Relaxed point defects in SrGaSbO (R3m)

Each is one defect in a periodic cell, named by the atoms that it adds and removes. Nearby atoms may have rearranged, and its site needn't be the most stable one. Unless it was free, the lattice is the bulk crystal's, which may come from another functional.

One interstitial Sr atom (Ga12O12Sb12Sr13, charge +2), relaxed in r2SCAN+rVV10:
49
Lattice="-8.4004 2.425 -6.119 -2.1001 -8.4874 -6.119 -10.5005 1.2125 6.119" pbc="T T T"
Sb -12.576 -4.916 -9.66
Sb -8.419 -4.853 -9.684
Ga -10.458 -6.037 -8.56
O -12.582 -2.366 -6.763
O -10.504 -6.066 -6.71
O -6.284 -5.904 -6.743
O -8.259 -2.485 -6.744
Sr -16.839 -4.927 -6.12
Sr -12.616 -4.86 -6.128
Sr -8.409 -4.852 -6.097
Sr -15.035 -1.407 -5.966
Sr -10.184 -1.401 -5.964
Sb -12.593 0.004 -3.641
Sb -8.423 -7.286 -3.526
Sb -14.701 -3.655 -3.546
Sb -6.341 -3.661 -3.491
Sb -10.526 -3.646 -3.526
Sb -2.081 -3.644 -3.51
Sb -16.815 0.008 -3.545
Sb -4.194 0.027 -3.502
Sb -8.445 0.055 -3.542
Ga -4.195 -4.987 -2.539
Ga -8.466 -4.881 -2.471
Ga -16.809 -4.783 -2.494
Ga -12.616 -4.837 -2.472
Ga -18.856 -1.241 -2.494
Ga -14.669 -1.194 -2.522
Ga -10.524 -1.209 -2.489
Ga -6.415 -1.136 -2.542
Ga -12.616 2.408 -2.493
Sr -4.194 -2.423 -1.112
O -14.635 -1.177 -0.663
O -2.136 -1.237 -0.658
O -12.64 -4.853 -0.618
O -8.556 -4.94 -0.607
O -10.508 -1.2 -0.636
O -6.238 -1.228 -0.647
O -16.82 2.391 -0.618
O -12.593 2.411 -0.64
Sr -12.59 -7.27 -0.021
Sr -14.672 -3.558 -0.008
Sr -10.587 -3.632 -0.001
Sr -16.717 -0.017 -0.008
Sr -12.573 0.017 -0.007
Sr -8.413 -0.012 -0.009
Sr -4.209 0.372 0.151
Sb -10.425 1.256 2.544
Ga -8.396 -0.018 3.648
Ga -12.455 0.086 3.569

One interstitial Ga atom (Ga13O12Sb12Sr12, charge +1), loosely relaxed in r2SCAN+rVV10:
49
Lattice="-8.4004 2.425 -6.119 -2.1001 -8.4874 -6.119 -10.5005 1.2125 6.119" pbc="T T T"
Sb -12.576 -4.872 -9.658
Sb -8.404 -4.856 -9.607
Ga -10.501 -6.071 -8.56
Ga -6.337 -5.985 -8.524
Ga -8.346 -2.495 -8.529
O -10.509 -6.074 -6.7
O -6.312 -6.099 -6.669
O -12.61 -2.415 -6.738
O -8.438 -2.42 -6.676
Sr -4.18 -5.03 -6.173
Sr -6.445 -1.107 -6.177
Sr -16.794 -4.852 -6.111
Sr -8.427 -4.865 -6.082
Sr -12.587 -4.828 -6.115
Sr -14.72 -1.232 -6.116
Sr -10.536 -1.208 -6.114
Sr -8.401 2.421 -6.12
Ga -4.191 -2.419 -4.551
Sb -8.401 -7.288 -3.542
Sb -6.384 -3.69 -3.521
Sb -2.027 -3.688 -3.545
Sb -14.708 -3.642 -3.488
Sb -10.514 -3.632 -3.543
Sb -16.803 -0.005 -3.492
Sb -12.599 -0.005 -3.517
Sb -8.401 0.025 -3.545
Sb -4.208 0.082 -3.544
Ga -4.198 -4.881 -2.48
Ga -12.579 -4.85 -2.484
Ga -14.686 -1.206 -2.451
Ga -10.467 -1.215 -2.496
Ga -6.324 -1.203 -2.476
Ga -12.589 2.451 -2.496
Ga -8.491 -4.898 -2.424
O -12.56 -4.89 -0.62
O -8.429 -4.867 -0.569
O -10.432 -1.214 -0.633
O -6.291 -1.237 -0.616
O -2.103 -1.219 -0.634
O -16.81 2.478 -0.62
O -12.566 2.48 -0.633
O -14.677 -1.192 -0.544
Sr -12.43 0.099 -0.098
Sr -10.5 -3.632 0.01
Sr -8.37 -0.007 0.004
Sr -4.212 -0.036 0.005
Sb -10.482 1.224 2.552
Ga -12.559 0.025 3.629
Ga -8.388 0.021 3.634

O in place of one Sb atom (Ga12O13Sb11Sr12, charge +1), loosely relaxed in r2SCAN+rVV10:
48
Lattice="-8.4004 2.425 -6.119 -2.1001 -8.4874 -6.119 -10.5005 1.2125 6.119" pbc="T T T"
Sb -12.404 -4.829 -9.691
Ga -10.163 -5.874 -8.571
Ga -6.608 -5.884 -8.564
O -8.394 -4.849 -8.618
Ga -8.4 -2.779 -8.565
O -12.608 -2.42 -6.757
O -10.419 -6.021 -6.745
O -6.389 -6.039 -6.738
O -8.419 -2.514 -6.739
Sr -16.739 -4.927 -6.216
Sr -12.551 -4.845 -6.16
Sr -10.5 -1.216 -6.177
Sr -4.244 -4.861 -6.144
Sr -6.32 -1.254 -6.147
Sr -8.415 -4.858 -5.962
Sb -2.066 -3.745 -3.573
Sb -14.87 -3.635 -3.554
Sb -16.879 -0.151 -3.56
Sb -12.589 0.008 -3.591
Sb -4.266 0.087 -3.577
Sb -8.277 0.151 -3.576
Sb -8.368 -7.35 -3.546
Sb -6.355 -3.665 -3.52
Sb -10.551 -3.568 -3.546
Ga -8.496 -4.902 -2.472
Ga -12.675 -4.831 -2.494
Ga -4.22 -4.843 -2.502
Ga -14.687 -1.21 -2.493
Ga -6.293 -1.231 -2.506
Ga -10.447 -1.082 -2.531
Ga -12.471 2.412 -2.529
O -2.094 -1.212 -0.694
O -10.464 -1.133 -0.668
O -12.519 2.42 -0.666
O -12.609 -4.852 -0.631
O -8.506 -4.91 -0.607
O -14.683 -1.214 -0.627
O -6.292 -1.234 -0.642
O -16.8 2.413 -0.626
Sr -10.538 -3.541 -0.101
Sr -4.203 -0.002 -0.059
Sr -6.344 -3.668 -0.038
Sr -12.591 0.008 -0.029
Sr -8.363 0.032 -0.045
Sb -10.451 1.232 2.524
Ga -8.413 -0.08 3.63
Ga -12.57 0.018 3.565
Sr -10.533 1.189 6.019

O in place of one Sr atom (Ga12O13Sb12Sr11, charge -2), loosely relaxed in r2SCAN+rVV10:
48
Lattice="-8.4004 2.425 -6.119 -2.1001 -8.4874 -6.119 -10.5005 1.2125 6.119" pbc="T T T"
Sb -12.546 -4.847 -9.701
Sb -8.364 -4.832 -9.706
Ga -10.445 -6.027 -8.656
O -10.443 -6.034 -6.767
O -6.275 -6 -6.739
O -12.541 -2.579 -6.721
O -8.333 -2.436 -6.74
Sr -12.542 -4.903 -6.071
Sr -16.713 -4.778 -6.092
Sr -8.36 -4.827 -6.138
Sr -10.486 -1.307 -6.084
Sb -8.371 0.048 -3.572
Sb -8.341 -7.215 -3.525
Sb -14.635 -3.588 -3.547
Sb -10.42 -3.609 -3.522
Sb -6.194 -3.577 -3.5
Sb -2.036 -3.641 -3.527
Sb -16.732 0.035 -3.546
Sb -4.177 0.056 -3.525
Sb -12.57 0.017 -3.427
Ga -4.121 -4.88 -2.462
Ga -16.753 -4.778 -2.485
Ga -8.283 -4.781 -2.457
Ga -18.815 -1.209 -2.487
Ga -6.291 -1.127 -2.458
Ga -12.531 -4.759 -2.4
Ga -14.668 -1.19 -2.442
Ga -10.415 -1.165 -2.447
Ga -12.522 2.48 -2.448
O -3.671 -2.119 -0.796
O -2.361 -1.362 -0.65
O -8.24 -4.758 -0.6
O -12.52 -4.374 -0.625
O -14.691 -1.212 -0.576
O -10.454 -1.153 -0.576
O -6.401 -1.094 -0.598
O -16.348 2.253 -0.624
O -12.527 2.439 -0.577
Sr -14.659 -3.63 0.035
Sr -10.394 -3.593 0.027
Sr -6.082 -3.517 -0.025
Sr -16.77 0.027 0.036
Sr -12.599 0.003 0.01
Sr -8.415 0.069 0.049
Sr -4.276 0.057 0.035
Sb -10.414 1.258 2.799
Ga -12.575 0.019 3.58
Ga -8.29 0.015 3.72

O in place of one Sr atom (Ga12O13Sb12Sr11, charge -4), loosely relaxed in r2SCAN+rVV10:
48
Lattice="-8.4004 2.425 -6.119 -2.1001 -8.4874 -6.119 -10.5005 1.2125 6.119" pbc="T T T"
Sb -8.781 -4.787 -10.026
Sb -12.653 -4.975 -9.59
Ga -10.504 -6.139 -8.62
Ga -6.528 -5.979 -8.459
O -8.348 -2.533 -6.805
O -10.47 -6.141 -6.733
O -12.578 -2.513 -6.717
O -6.127 -6.156 -6.587
Sr -8.31 -4.934 -6.187
Sr -14.714 -1.296 -6.151
Sr -10.456 -1.265 -6.163
Sr -12.623 -4.96 -6.13
Sr -16.888 -4.911 -6.103
Sr -6.28 -1.367 -6.111
Sr -3.881 -5.151 -5.993
Sb -10.345 -3.638 -3.777
Sb -14.877 -3.748 -3.737
Sb -16.796 -0.077 -3.585
Sb -8.372 -0.077 -3.562
Sb -8.431 -7.369 -3.54
Sb -6.259 -3.709 -3.526
Sb -2.08 -3.611 -3.488
Sb -12.655 -0.095 -3.489
Sb -4.206 -0.01 -3.503
Ga -12.594 -4.56 -2.743
Ga -18.908 -1.332 -2.561
Ga -8.385 -4.918 -2.543
Ga -4.149 -4.943 -2.472
Ga -14.713 -1.419 -2.484
Ga -10.467 -1.258 -2.518
Ga -6.282 -1.262 -2.467
Ga -12.626 2.342 -2.409
Ga -2.158 -1.223 -2.332
O -12.588 -3.5 -1.279
O -8.424 -4.888 -0.69
O -16.464 2.08 -0.662
O -14.757 -1.377 -0.626
O -6.336 -1.281 -0.59
O -10.465 -1.185 -0.648
O -2.434 -1.416 -0.533
O -12.653 2.285 -0.541
Sr -10.603 -3.67 -0.069
Sr -12.673 -0.188 -0.014
Sr -8.409 -0.057 0.019
Sr -4.231 -0.04 0.055
O -12.285 -5.059 1.025
Sb -10.527 1.274 2.877
Ga -8.422 -0.099 3.685

O in place of one Sr atom (Ga12O13Sb12Sr11, charge -3, atomic moments summing to 0.6 μB), loosely relaxed in r2SCAN+rVV10:
48
Lattice="-8.4004 2.425 -6.119 -2.1001 -8.4874 -6.119 -10.5005 1.2125 6.119" pbc="T T T"
Sb -8.763 -4.816 -10.032
Sb -12.646 -4.971 -9.605
Ga -10.511 -6.155 -8.624
Ga -6.338 -6.1 -8.534
O -8.359 -2.54 -6.785
O -10.471 -6.142 -6.74
O -6.178 -6.117 -6.667
O -12.598 -2.523 -6.712
Sr -8.343 -4.93 -6.189
Sr -14.721 -1.288 -6.158
Sr -12.622 -4.967 -6.136
Sr -16.86 -4.911 -6.132
Sr -10.475 -1.284 -6.148
Sr -6.303 -1.344 -6.111
Sr -3.909 -5.099 -5.971
Sb -10.374 -3.645 -3.767
Sb -14.873 -3.697 -3.741
Sb -16.817 -0.054 -3.575
Sb -8.387 -0.073 -3.578
Sb -8.424 -7.363 -3.546
Sb -6.262 -3.709 -3.537
Sb -2.099 -3.619 -3.494
Sb -12.652 -0.111 -3.501
Sb -4.217 -0.057 -3.51
Ga -12.599 -4.57 -2.704
Ga -8.39 -4.921 -2.543
Ga -4.162 -4.947 -2.464
Ga -14.736 -1.365 -2.469
Ga -18.894 -1.338 -2.536
Ga -10.468 -1.263 -2.523
Ga -6.321 -1.276 -2.458
Ga -12.623 2.328 -2.421
Ga -2.122 -1.229 -2.304
O -12.599 -3.52 -1.232
O -8.418 -4.89 -0.691
O -10.461 -1.182 -0.656
O -16.458 2.098 -0.662
O -14.772 -1.361 -0.614
O -6.34 -1.278 -0.585
O -12.638 2.281 -0.554
O -2.445 -1.429 -0.521
Sr -10.567 -3.648 -0.076
Sr -12.661 -0.19 -0.029
Sr -8.414 -0.053 0.022
Sr -4.241 -0.05 0.06
O -12.217 -5.033 1.085
Sb -10.54 1.287 2.872
Ga -8.424 -0.074 3.693

O in place of one Ga atom (Ga11O13Sb12Sr12, charge -1), loosely relaxed in r2SCAN+rVV10:
48
Lattice="-8.4004 2.425 -6.119 -2.1001 -8.4874 -6.119 -10.5005 1.2125 6.119" pbc="T T T"
Sb -8.625 -4.908 -9.619
Sb -12.223 -5.164 -9.454
Ga -6.408 -6.035 -8.593
O -12.605 -2.381 -6.751
O -8.395 -2.337 -6.783
O -6.259 -6.061 -6.739
Sr -10.528 -1.196 -6.188
Sr -12.507 -4.853 -6.051
Sr -16.767 -4.826 -6.131
Sr -8.434 -4.802 -6.109
O -10.436 -5.874 -6.033
Sb -14.755 -3.614 -3.55
Sb -6.303 -3.638 -3.553
Sb -2.113 -3.586 -3.571
Sb -16.786 0.001 -3.594
Sb -8.466 0.01 -3.57
Sb -4.167 0.038 -3.565
Sb -8.236 -7.265 -3.548
Sb -10.494 -3.582 -3.533
Sb -12.572 0.02 -3.548
Ga -4.15 -4.978 -2.497
Ga -12.616 -4.827 -2.505
Ga -8.409 -4.85 -2.502
Ga -18.93 -1.231 -2.527
Ga -14.69 -1.198 -2.508
Ga -10.521 -1.234 -2.45
Ga -6.282 -1.16 -2.487
O -9.374 1.492 -2.487
Ga -12.459 2.431 -2.403
O -16.724 2.426 -0.669
O -12.592 -4.819 -0.641
O -8.395 -4.824 -0.638
O -14.679 -1.206 -0.639
O -10.513 -1.176 -0.6
O -6.243 -1.152 -0.634
O -2.071 -1.179 -0.624
O -12.583 2.417 -0.551
Sr -8.443 0.331 -0.217
Sr -12.541 -7.267 -0.094
Sr -16.774 0.011 -0.07
Sr -14.69 -3.623 -0.006
Sr -10.489 -3.599 0.004
Sr -6.296 -3.585 -0.044
Sr -12.585 0.015 0.002
Sr -4.174 0.018 -0.005
Sb -10.438 1.222 2.584
Ga -12.552 0.043 3.631
Ga -8.3 -0.004 3.581

O in place of one Ga atom (Ga11O13Sb12Sr12, charge -3), loosely relaxed in r2SCAN+rVV10:
48
Lattice="-8.4004 2.425 -6.119 -2.1001 -8.4874 -6.119 -10.5005 1.2125 6.119" pbc="T T T"
Sb -8.513 -4.945 -9.608
Sb -12.301 -5.122 -9.406
O -6.217 -6.054 -6.763
O -12.62 -2.372 -6.806
O -8.38 -2.342 -6.811
Sr -8.417 -4.811 -6.151
Sr -10.525 -1.25 -6.184
Sr -12.506 -4.859 -6.106
Sr -16.77 -4.79 -6.115
Sr -4.188 -4.844 -6.08
O -10.428 -5.859 -5.996
Sb -2.121 -3.656 -3.558
Sb -6.286 -3.508 -3.58
Sb -8.484 -0.05 -3.581
Sb -16.77 0.055 -3.574
Sb -8.327 -7.236 -3.544
Sb -10.516 -3.673 -3.516
Sb -14.651 -3.636 -3.542
Sb -12.574 0.026 -3.531
Sb -4.175 0.031 -3.546
Ga -4.242 -5.018 -2.569
Ga -18.872 -1.262 -2.569
Ga -12.58 -4.869 -2.468
Ga -16.808 -4.774 -2.523
Ga -8.347 -4.794 -2.525
Ga -10.512 -1.28 -2.472
Ga -14.675 -1.199 -2.521
Ga -6.323 -1.085 -2.486
O -9.376 1.407 -2.458
Ga -12.511 2.497 -2.45
O -12.591 -4.853 -0.593
O -8.336 -4.786 -0.647
O -14.691 -1.208 -0.644
O -10.521 -1.207 -0.608
O -2.1 -1.226 -0.606
O -6.247 -1.098 -0.625
O -12.62 2.416 -0.574
O -16.753 2.453 -0.643
Sr -8.462 0.354 -0.248
Sr -6.26 -3.541 -0.062
Sr -16.783 0.025 -0.071
Sr -10.463 -3.623 0.014
Sr -12.585 0.015 -0.023
Sr -4.157 0.057 0.039
Sr -18.876 3.632 0.014
Sb -10.506 1.186 2.607
Ga -12.594 -0.026 3.638
Ga -8.333 0.057 3.597

O in place of one Ga atom (Ga11O13Sb12Sr12, charge -5), loosely relaxed in r2SCAN+rVV10:
48
Lattice="-8.4004 2.425 -6.119 -2.1001 -8.4874 -6.119 -10.5005 1.2125 6.119" pbc="T T T"
Sr -10.491 -6.06 -12.198
Sb -12.538 -4.806 -9.81
Sb -8.572 -4.951 -9.572
O -6.219 -6.034 -6.823
O -12.524 -2.45 -6.803
O -8.332 -2.376 -6.828
Sr -12.392 -5.075 -6.277
O -10.297 -5.993 -6.206
Sr -16.83 -4.774 -6.122
Sr -8.373 -4.843 -6.095
Sr -10.436 -1.264 -6.118
Sb -12.635 -0.011 -3.707
Sb -8.308 0.036 -3.682
Sb -14.634 -3.629 -3.598
Sb -6.218 -3.6 -3.555
Sb -2.06 -3.621 -3.575
Sb -16.752 0.037 -3.592
Sb -4.171 0.019 -3.566
Sb -8.231 -7.297 -3.482
Sb -10.432 -3.484 -3.498
Ga -4.151 -4.911 -2.553
Ga -8.386 -4.834 -2.565
Ga -16.834 -4.748 -2.582
Ga -18.83 -1.294 -2.589
Ga -12.465 -4.803 -2.548
Ga -14.656 -1.201 -2.535
Ga -6.328 -1.161 -2.54
Ga -10.446 -0.563 -2.298
Ga -12.164 2.231 -2.316
O -10.718 1.151 -1.35
O -12.564 -4.847 -0.663
O -8.329 -4.802 -0.669
O -14.641 -1.183 -0.665
O -6.279 -1.168 -0.669
O -16.787 2.439 -0.659
O -10.466 -1.356 -0.588
O -2.113 -1.227 -0.608
O -12.779 2.533 -0.559
Sr -14.662 -3.637 -0.064
Sr -6.233 -3.626 -0.11
Sr -16.779 0.017 -0.063
Sr -8.435 0.228 -0.105
Sr -10.448 -3.65 -0.037
Sr -12.479 0.089 0.015
Sr -4.205 0.069 -0.009
Sb -10.49 1.211 2.62
Ga -12.587 0.007 3.64
Ga -8.295 0.076 3.579

O in place of one Ga atom (Ga11O13Sb12Sr12, charge -2, atomic moments summing to 0.5 μB), loosely relaxed in r2SCAN+rVV10:
48
Lattice="-8.4004 2.425 -6.119 -2.1001 -8.4874 -6.119 -10.5005 1.2125 6.119" pbc="T T T"
Sb -8.543 -4.924 -9.607
Sb -12.288 -5.148 -9.441
O -12.608 -2.372 -6.771
O -8.385 -2.343 -6.797
O -6.239 -6.061 -6.749
Sr -10.518 -1.221 -6.185
Sr -12.51 -4.853 -6.076
Sr -16.773 -4.81 -6.115
Sr -8.428 -4.808 -6.127
O -10.437 -5.87 -6.013
Sb -6.289 -3.587 -3.57
Sb -2.11 -3.619 -3.572
Sb -16.784 0.026 -3.584
Sb -8.475 0 -3.567
Sb -4.165 0.028 -3.558
Sb -8.281 -7.258 -3.543
Sb -14.709 -3.635 -3.544
Sb -10.508 -3.619 -3.521
Sb -12.574 0.027 -3.537
Ga -4.185 -4.993 -2.524
Ga -16.859 -4.807 -2.497
Ga -12.596 -4.844 -2.49
Ga -8.385 -4.827 -2.513
Ga -10.515 -1.253 -2.465
Ga -18.9 -1.248 -2.549
Ga -14.681 -1.201 -2.516
Ga -6.3 -1.129 -2.492
O -9.389 1.483 -2.476
Ga -12.494 2.465 -2.421
O -16.737 2.437 -0.656
O -12.589 -4.832 -0.62
O -8.373 -4.809 -0.642
O -14.683 -1.209 -0.643
O -10.514 -1.187 -0.607
O -2.081 -1.202 -0.616
O -6.246 -1.129 -0.633
O -12.604 2.417 -0.557
Sr -8.453 0.342 -0.234
Sr -6.283 -3.567 -0.051
Sr -16.778 0.014 -0.073
Sr -12.555 -7.271 -0.046
Sr -14.688 -3.628 0.012
Sr -10.477 -3.608 0.011
Sr -12.585 0.014 -0.008
Sr -4.165 0.034 0.012
Sb -10.473 1.206 2.593
Ga -12.564 0.009 3.633
Ga -8.317 0.024 3.589

O in place of one Ga atom (Ga11O13Sb12Sr12, charge -4, atomic moments summing to 0.5 μB), loosely relaxed in r2SCAN+rVV10:
48
Lattice="-8.4004 2.425 -6.119 -2.1001 -8.4874 -6.119 -10.5005 1.2125 6.119" pbc="T T T"
Sb -12.569 -4.818 -9.787
Sb -8.57 -4.945 -9.58
O -6.215 -6.037 -6.826
O -12.532 -2.435 -6.799
O -8.331 -2.37 -6.828
Sr -12.402 -5.067 -6.252
O -10.31 -5.986 -6.215
Sr -20.977 -4.838 -6.111
Sr -16.829 -4.771 -6.121
Sr -8.381 -4.843 -6.125
Sr -10.438 -1.251 -6.138
Sb -12.648 -0.02 -3.701
Sb -8.344 0.006 -3.669
Sb -14.642 -3.627 -3.603
Sb -6.234 -3.607 -3.579
Sb -2.056 -3.62 -3.581
Sb -16.753 0.035 -3.601
Sb -4.165 0.022 -3.571
Sb -8.238 -7.283 -3.501
Sb -10.424 -3.495 -3.512
Ga -8.371 -4.827 -2.556
Ga -16.828 -4.749 -2.58
Ga -18.825 -1.286 -2.583
Ga -4.116 -4.896 -2.539
Ga -12.47 -4.782 -2.542
Ga -14.667 -1.204 -2.531
Ga -6.298 -1.138 -2.529
Ga -10.473 -0.591 -2.277
Ga -12.156 2.201 -2.292
O -10.71 1.134 -1.334
O -12.564 -4.843 -0.661
O -8.325 -4.802 -0.671
O -14.645 -1.185 -0.665
O -6.271 -1.171 -0.67
O -16.783 2.442 -0.659
O -10.485 -1.378 -0.575
O -2.1 -1.217 -0.616
O -12.786 2.524 -0.559
Sr -14.658 -3.627 -0.081
Sr -6.242 -3.622 -0.099
Sr -16.767 0.021 -0.079
Sr -8.452 0.233 -0.101
Sr -10.443 -3.666 -0.024
Sr -12.486 0.079 0.034
Sr -4.2 0.065 -0.024
Sb -10.466 1.229 2.622
Ga -12.564 0.019 3.635
Ga -8.28 0.067 3.582

Sb in place of one O atom (Ga12O11Sb13Sr12, charge -1), loosely relaxed in r2SCAN+rVV10:
48
Lattice="-8.4004 2.425 -6.119 -2.1001 -8.4874 -6.119 -10.5005 1.2125 6.119" pbc="T T T"
Sb -12.694 -4.856 -9.669
Sb -8.385 -4.838 -9.712
Ga -10.524 -6.069 -8.682
O -6.087 -6.068 -6.8
O -12.644 -2.326 -6.768
O -8.3 -2.241 -6.797
Sb -10.38 -6.014 -6.174
Sr -16.893 -4.814 -6.154
Sr -7.841 -4.529 -6.177
Sr -13.032 -4.631 -6.105
Sr -10.497 -1.275 -6.125
Sr -14.694 -1.212 -6.116
Sr -8.477 2.376 -6.1
Sb -8.381 -7.289 -3.567
Sb -10.505 -3.625 -3.576
Sb -14.698 -3.588 -3.504
Sb -6.225 -3.588 -3.531
Sb -2.095 -3.631 -3.542
Sb -8.456 -0.073 -3.548
Sb -16.758 -0.025 -3.501
Sb -12.589 0.001 -3.501
Sb -4.194 0.006 -3.544
Ga -8.365 -4.828 -2.563
Ga -16.77 -4.85 -2.536
Ga -12.576 -4.899 -2.54
Ga -4.163 -4.862 -2.51
Ga -18.89 -1.18 -2.534
Ga -6.295 -1.165 -2.509
Ga -10.556 -1.286 -2.421
Ga -14.659 -1.189 -2.431
Ga -2.12 -1.218 -2.396
Ga -12.686 2.407 -2.413
O -12.572 -4.935 -0.665
O -8.37 -4.834 -0.688
O -16.852 2.486 -0.659
O -10.612 -1.349 -0.551
O -6.231 -1.305 -0.65
O -14.699 -1.217 -0.571
O -2.186 -1.261 -0.534
O -12.76 2.386 -0.542
Sr -14.571 -3.656 0
Sr -10.518 -3.746 -0.034
Sr -8.427 -0.504 0.007
Sr -12.595 -0.004 0.028
Sr -4.254 0.036 -0.008
Sr -16.749 0.115 -0.001
Sb -10.6 1.149 2.567
Ga -8.423 0.046 3.584

Sb in place of one Sr atom (Ga12O12Sb13Sr11, charge +1), relaxed in r2SCAN+rVV10:
48
Lattice="-8.4004 2.425 -6.119 -2.1001 -8.4874 -6.119 -10.5005 1.2125 6.119" pbc="T T T"
Sb -10.517 -6.07 -12.065
Sb -8.415 -4.853 -9.643
Sb -12.62 -4.827 -9.641
Ga -10.515 -6.067 -8.587
O -10.504 -6.063 -6.729
O -6.317 -6.061 -6.71
O -12.554 -2.372 -6.716
O -8.408 -2.429 -6.704
Sr -12.617 -4.82 -6.172
Sr -8.43 -4.861 -6.098
Sr -4.233 -4.885 -6.116
Sr -16.849 -4.81 -6.117
Sr -14.678 -1.198 -6.103
Sr -10.452 -1.188 -6.113
Sr -6.343 -1.22 -6.112
Sb -8.447 -7.284 -3.484
Sb -14.693 -3.651 -3.473
Sb -10.539 -3.666 -3.483
Sb -6.299 -3.636 -3.527
Sb -2.086 -3.615 -3.504
Sb -16.81 0.019 -3.473
Sb -12.584 0.012 -3.528
Sb -8.392 -0.025 -3.518
Sb -4.185 0.005 -3.502
Ga -12.611 -5.004 -2.548
Ga -16.816 -4.834 -2.463
Ga -8.39 -4.837 -2.462
Ga -4.185 -4.81 -2.462
Ga -18.895 -1.222 -2.457
Ga -14.692 -1.207 -2.456
Ga -10.5 -1.24 -2.461
Ga -6.266 -1.219 -2.462
Ga -12.625 2.447 -2.465
O -12.611 -5.351 -0.665
O -1.678 -0.965 -0.705
O -17.234 2.673 -0.667
O -8.38 -4.835 -0.588
O -10.501 -1.271 -0.6
O -14.719 -1.225 -0.59
O -6.234 -1.199 -0.597
O -12.656 2.46 -0.604
Sr -10.493 -3.69 -0.004
Sr -12.609 0.002 -0.049
Sr -8.384 -0.027 -0.049
Sr -4.16 0.037 0
Sb -10.494 1.218 2.282
Ga -12.458 0.089 3.521
Ga -8.539 0.076 3.567

Sb in place of one Sr atom (Ga12O12Sb13Sr11, charge -1, atomic moments summing to 1 μB), loosely relaxed in r2SCAN+rVV10:
48
Lattice="-8.4004 2.425 -6.119 -2.1001 -8.4874 -6.119 -10.5005 1.2125 6.119" pbc="T T T"
Sb -8.435 -4.864 -9.702
Sb -12.671 -4.813 -9.58
Ga -10.531 -6.044 -8.63
O -10.517 -6.056 -6.75
O -6.349 -6.035 -6.733
O -8.399 -2.46 -6.736
O -12.588 -2.42 -6.659
Sb -2.653 -8.203 -6.257
Sr -16.801 -4.858 -6.101
Sr -12.617 -4.868 -6.1
Sr -8.433 -4.861 -6.132
Sr -4.228 -4.893 -6.117
Sr -10.469 -1.252 -6.095
Sr -14.699 -1.201 -6.104
Sr -6.293 -1.249 -6.11
Sb -8.398 -7.266 -3.569
Sb -16.801 -0.036 -3.558
Sb -8.41 0.008 -3.553
Sb -14.71 -3.663 -3.523
Sb -2.122 -3.667 -3.525
Sb -10.491 -3.634 -3.53
Sb -6.305 -3.619 -3.511
Sb -12.609 0.015 -3.526
Sb -4.204 -0.006 -3.508
Ga -12.583 -4.87 -2.504
Ga -8.393 -4.853 -2.479
Ga -16.841 -4.835 -2.483
Ga -18.898 -1.251 -2.485
Ga -14.696 -1.223 -2.473
Ga -10.488 -1.199 -2.461
Ga -4.216 -4.835 -2.408
Ga -6.324 -1.184 -2.45
Ga -12.636 2.436 -2.438
O -16.42 2.185 -0.686
O -12.559 -4.773 -0.622
O -8.372 -4.843 -0.616
O -14.696 -1.265 -0.608
O -2.154 -1.301 -0.613
O -10.508 -1.222 -0.593
O -6.307 -1.189 -0.581
O -12.6 2.404 -0.571
Sr -10.466 -3.653 0.005
Sr -12.623 -0.018 0.002
Sr -8.422 0.011 0.002
Sr -4.205 0.035 -0.001
Sb -10.48 1.173 2.579
Ga -12.601 -0.029 3.617
Ga -8.36 -0.035 3.656

Sb in place of one Sr atom (Ga12O12Sb13Sr11, charge -3), loosely relaxed in r2SCAN+rVV10:
48
Lattice="-8.4004 2.425 -6.119 -2.1001 -8.4874 -6.119 -10.5005 1.2125 6.119" pbc="T T T"
Sb -12.602 -4.856 -9.662
Sb -8.443 -4.751 -9.649
Ga -10.485 -6.055 -8.609
Ga -8.433 -2.439 -8.379
O -6.365 -5.998 -6.771
O -10.516 -6.058 -6.713
O -12.593 -2.461 -6.686
O -8.42 -2.327 -6.488
Sb -19.979 -4.836 -6.247
Sr -16.792 -4.764 -6.157
Sr -12.62 -4.883 -6.097
Sr -8.448 -4.801 -6.102
Sr -4.276 -4.832 -6.08
Sr -10.539 -1.151 -6.042
Sr -6.327 -1.195 -6.046
Sb -8.361 -7.24 -3.606
Sb -14.676 -3.667 -3.553
Sb -16.852 -0.165 -3.621
Sb -4.27 0.06 -3.578
Sb -10.536 -3.652 -3.53
Sb -2.085 -3.651 -3.491
Sb -6.258 -3.62 -3.505
Sb -12.631 -0.016 -3.48
Sb -8.443 0.007 -3.525
Ga -16.84 -4.775 -2.523
Ga -8.391 -4.816 -2.512
Ga -14.738 -1.243 -2.479
Ga -6.342 -1.165 -2.465
Ga -12.587 2.439 -2.479
Ga -12.573 -4.951 -2.397
Ga -4.163 -4.874 -2.44
Ga -10.49 -1.233 -2.409
Ga -2.195 -1.227 -2.441
O -16.522 2.157 -0.924
O -8.264 -4.786 -0.661
O -2.598 -1.396 -0.674
O -12.708 -4.422 -0.648
O -14.764 -1.217 -0.607
O -6.338 -1.174 -0.594
O -12.611 2.405 -0.613
O -10.547 -1.242 -0.54
Sr -10.512 -3.76 -0.02
Sr -6.25 -3.603 0.005
Sr -12.654 -0.028 0.009
Sr -8.462 -0.008 -0.011
Sr -4.266 0.076 -0.002
Sb -10.582 1.158 2.582
Ga -8.369 -0.099 3.356
